Relaxed crystal structures

CdUO4 (R-3m), relaxed in r2SCAN+rVV10:
{"group": "R-3m", "cell": {"a": 3.839, "c": 17.56}, "sites": [["Cd", "3a", 0, 0, 0], ["U", "3b", 0, 0, 0.5], ["O", "6c", 0, 0, 0.1377], ["O", "6c", 0, 0, 0.3867]]}

GaAsO4 (I-4), relaxed in r2SCAN+rVV10:
{"group": "I-4", "cell": {"a": 4.995, "c": 7.508}, "sites": [["As", "2a", 0, 0, 0], ["Ga", "2c", 0, 0.5, 0.25], ["O", "8g", 0.1606, 0.2326, 0.1223]]}
